Relaxed crystal structures

MgSc2S3 (Immm), relaxed in r2SCAN:
{"group": "Immm", "cell": {"a": 3.652, "b": 11.152, "c": 5.208}, "sites": [["Mg", "2a", 0, 0, 0], ["Sc", "4g", 0, 0.3328, 0], ["S", "2c", 0.5, 0.5, 0], ["S", "4h", 0, 0.339, 0.5]]}

Sc7Ni2S2 (Imm2), relaxed in r2SCAN:
{"group": "Imm2", "cell": {"a": 3.526, "b": 13.664, "c": 8.539}, "sites": [["Sc", "2a", 0, 0, 0], ["Sc", "4d", 0, 0.1203, 0.4007], ["Sc", "4d", 0, 0.3163, 0.6117], ["Sc", "4d", 0, 0.3662, 0.2486], ["Ni", "4d", 0, 0.2381, 0.9162], ["S", "2a", 0, 0, 0.6489], ["S", "2b", 0, 0.5, 0.7451]]}

Sc4BiS2 (R-3m), relaxed in r2SCAN:
{"group": "R-3m", "cell": {"a": 3.704, "c": 37.662}, "sites": [["Bi", "3a", 0, 0, 0], ["Sc", "6c", 0, 0, 0.3894], ["Sc", "6c", 0, 0, 0.1318], ["S", "6c", 0, 0, 0.2401]]}
